Relaxed surfaces of AgBa3SbO6 (R-3c)

Miller indices refer to the conventional cell with roughly a = 10.2 Å, c = 12.4 Å. A slab's termination, or an adsorbate's site, needn't be the most stable one. Unless it was free, the lattice is the bulk crystal's, which may come from another functional.

A (11-20) slab (4 Ag, 12 Ba, 24 O and 4 Sb atoms), relaxed in r2SCAN:
44
Lattice="7.1828 0 0 -0.1464 10.105 0 0 0 24.4522" pbc="T T F"
O 0.41 6 7.966
O 2.962 9.157 7.966
Ba 0.736 0.839 8.094
Ba 2.783 4.213 8.094
Ag 1.686 7.579 8.189
Ba 5.277 7.579 8.291
O 3.164 1.799 8.804
O 0.354 3.253 8.804
O 5.592 0.038 9
O 5.109 5.014 9
Sb 3.639 0.013 9.645
Sb 7.062 5.04 9.645
Ag 5.35 2.526 9.653
O 1.805 5.085 10.306
O 1.567 10.073 10.306
O 6.61 6.772 10.565
O 3.945 8.385 10.565
O 4.188 1.014 11.303
Ba 1.759 2.526 11.317
O 6.513 4.039 11.303
Ba 4.126 5.865 11.474
Ba 6.429 9.292 11.474
Ba 0.535 5.865 12.978
Ba 2.837 9.292 12.978
O 0.596 1.014 13.15
Ba 5.35 2.526 13.135
O 2.922 4.039 13.15
O 3.019 6.772 13.887
O 0.353 8.385 13.887
O 5.397 5.085 14.146
O 5.158 10.073 14.146
Sb 0.047 0.013 14.807
Ag 1.759 2.526 14.799
Sb 3.471 5.04 14.807
O 2.001 0.038 15.453
O 1.517 5.014 15.453
O 6.755 1.799 15.648
O 3.946 3.253 15.648
Ba 1.686 7.579 16.161
Ag 5.277 7.579 16.264
Ba 4.327 0.839 16.358
Ba 6.374 4.213 16.358
O 4.001 6 16.486
O 6.553 9.157 16.486

A (12-32) slab (8 Ag, 24 Ba, 48 O and 8 Sb atoms), relaxed in r2SCAN:
88
Lattice="10.1061 0 0 -0.1041 12.4827 0 0 0 27.5484" pbc="T T F"
Ag 7.642 2.439 7.994
Ba 0.493 6.943 8.008
O 8.88 5.219 8.249
O 5.631 2.031 8.369
O 9.761 2.428 8.355
O 1.527 4.567 8.424
Ba 2.225 1.839 8.619
Ba 5.849 12.225 8.867
O 0.891 11.889 9.066
O 1.504 9.107 9.242
O 8.278 11.157 9.263
Sb 9.947 4.069 9.465
Ag 3.106 5.198 9.542
Sb 9.993 10.249 9.512
O 9.009 8.516 9.599
Ba 3.978 8.582 9.96
Ba 7.504 6.352 10.074
O 4.868 5.894 10.318
O 8.314 3.558 10.523
Ba 9.242 0.945 10.625
O 0.026 5.7 10.646
O 1.014 2.936 10.666
Ba 5.722 3.102 10.738
Ag 2.398 11.596 10.695
O 3.938 1.036 10.797
O 4.716 10.805 11.025
O 6.681 0.448 11.282
O -0.007 10.528 11.429
O 5.88 7.974 11.82
Ba 7.383 10.095 11.758
Ba 0.614 7.836 11.933
O 3.171 7.407 12.046
Sb 4.956 -0.001 12.202
Sb 4.835 6.296 12.322
O 6.605 5.32 12.495
Ba 2.409 2.377 12.73
O 3.838 4.65 12.77
Ba 9.171 4.303 12.868
O 3.119 11.951 13.077
O 9.916 1.398 13.286
O 5.071 1.648 13.342
O 5.911 11.454 13.588
Ag 7.482 0.978 13.703
Ba 4.044 9.382 13.697
Ag 7.365 7.243 13.845
Ba 0.593 11.322 13.851
O 8.832 9.25 13.96
O 9.776 6.574 14.206
O 4.931 6.824 14.262
O 1.518 8.753 14.471
Ba 5.676 3.918 14.68
O 0.902 3.571 14.778
Ba 2.332 5.844 14.818
O 8.242 2.902 15.053
Sb 10.011 1.926 15.226
Sb 9.891 8.222 15.346
O 1.57 0.814 15.502
Ba 4.127 0.386 15.616
O 8.967 0.247 15.728
Ba 7.36 10.609 15.79
O 4.644 10.176 16.12
O 8.166 7.774 16.267
O -0.079 9.899 16.524
Ba 9.125 5.119 16.81
O 0.803 7.185 16.751
O 4.715 2.522 16.902
O 3.726 5.285 16.882
Ba 5.605 7.276 16.923
Ag 2.239 9.108 16.853
O 6.533 4.663 17.026
O 9.979 2.327 17.23
Ba 7.343 1.869 17.475
Ba 0.658 12.122 17.588
O 5.734 12.188 17.949
Ag 1.635 3.023 18.006
Sb 4.75 10.455 18.036
Sb 4.9 4.152 18.083
O 6.465 9.547 18.285
O 3.133 11.597 18.307
O 3.745 8.815 18.482
Ba 8.894 8.479 18.682
Ba 2.516 6.383 18.929
O 3.214 3.654 19.125
O 5.086 5.793 19.193
O 9.216 6.191 19.179
O 5.967 3.002 19.3
Ba 4.248 1.279 19.541
Ag 7.205 5.783 19.554

A (01-12) slab (6 Ag, 18 Ba, 36 O and 6 Sb atoms), relaxed in r2SCAN with the first 32 atoms held:
66
Lattice="7.1828 0 0 0 10.2096 0 0 0 31.6473" pbc="T T F"
Ba 0.616 1.774 12.683
Ba 4.207 3.331 12.683
O 0.478 6.745 12.953
O 4.07 8.57 12.953
O 3.079 0.943 13.642
O 6.671 4.162 13.642
Ag 5.277 0 14.438
Ag 1.686 5.105 14.438
Ba 5.277 6.662 14.438
Ba 1.686 8.652 14.438
O 0.293 0.943 15.234
O 3.884 4.162 15.234
O 2.893 6.745 15.924
O 6.485 8.57 15.924
Ba 2.756 1.774 16.194
Ba 6.348 3.331 16.194
O 5.145 0.697 16.857
O 1.553 4.408 16.857
Sb 7.036 0 16.965
Sb 3.445 5.105 16.965
O 5.337 5.802 17.072
O 1.745 9.513 17.072
Ba 0.542 6.878 17.735
Ba 4.134 8.436 17.735
O 0.405 1.64 18.005
O 3.996 3.465 18.005
O 3.006 6.048 18.695
O 6.597 9.267 18.695
Ag 1.613 0 19.491
Ba 5.204 1.557 19.491
Ba 1.613 3.547 19.491
Ag 5.204 5.105 19.491
O 0.206 0.777 9.195
O 3.797 4.328 9.195
Ag 5.608 5.252 9.323
Ag 2.016 10.063 9.323
Ba 5.192 1.784 9.425
Ba 1.601 3.32 9.425
O 0.313 6.014 10.153
O 3.905 9.301 10.153
Ba 2.941 6.727 10.913
Ba 6.532 8.587 10.913
O 2.958 1.649 10.976
O 6.55 3.455 10.976
Sb 7.095 5.132 11.926
O 5.216 5.841 11.922
O 1.625 9.474 11.922
Sb 3.503 10.183 11.926
O 5.395 0.675 12.038
O 1.803 4.43 12.038
O 0.267 6.114 20.51
O 3.858 9.201 20.51
O 2.884 1.748 20.909
O 6.475 3.357 20.909
Ba 2.716 6.847 21.196
Ba 6.307 8.467 21.196
O 5.105 5.875 21.914
O 1.514 9.439 21.914
Sb 3.261 0.199 22.031
Sb 6.852 4.906 22.031
O 5.196 0.54 22.321
O 1.604 4.565 22.321
Ba 0.246 1.661 23.078
Ba 3.837 3.444 23.078
O 2.727 1.153 23.637
O 6.318 3.952 23.637

A (10-11) slab (4 Ag, 12 Ba, 24 O and 4 Sb atoms), relaxed in r2SCAN with the first 15 atoms held:
44
Lattice="7.1828 0 0 -0.0732 7.1824 0 0 0 29.166" pbc="T T F"
Ba 0.469 5.209 12.684
O 3.811 1.519 12.818
O 5.263 3.977 12.97
Sb 3.372 3.406 13.384
O 1.48 2.836 13.798
O 2.933 5.294 13.951
Ba 6.274 1.604 14.084
O 0.146 6.413 15.082
Ba 2.683 0.497 15.18
Ag 5.131 5.183 15.18
O 3.923 2.973 15.277
Ba 1.539 4.076 16.275
O 5.071 0.198 16.409
O 0.332 1.676 16.561
Sb 6.89 6.961 16.975
O 0.564 6.418 8.047
Ba 2.759 0.816 8.113
O 3.745 3.267 8.363
Ag 4.618 5.188 8.438
Ba 1.465 4.184 9.058
O 5.118 0.059 9.153
O 0.435 1.743 9.391
Sb 7.004 7.016 9.741
O 6.447 5.137 10.314
Ba 5.236 2.698 10.409
O 1.7 6.667 10.516
Ag 1.591 1.671 11.534
O 2.781 3.853 11.55
Ba 4.069 6.297 11.554
O 6.554 0.435 11.669
Ba 5.173 2.722 17.513
O 6.386 5.087 17.51
O 1.577 6.6 17.67
O 2.93 3.794 18.502
Ag 1.515 1.565 18.702
O 6.465 0.353 18.927
Ba 3.956 6.377 18.863
Ba 0.393 5.189 19.871
O 3.868 1.55 20.274
O 5.238 3.87 20.35
Sb 3.262 3.396 20.374
O 1.371 2.785 20.673
O 2.803 5.129 21.038
Ba 6.316 1.684 21.089
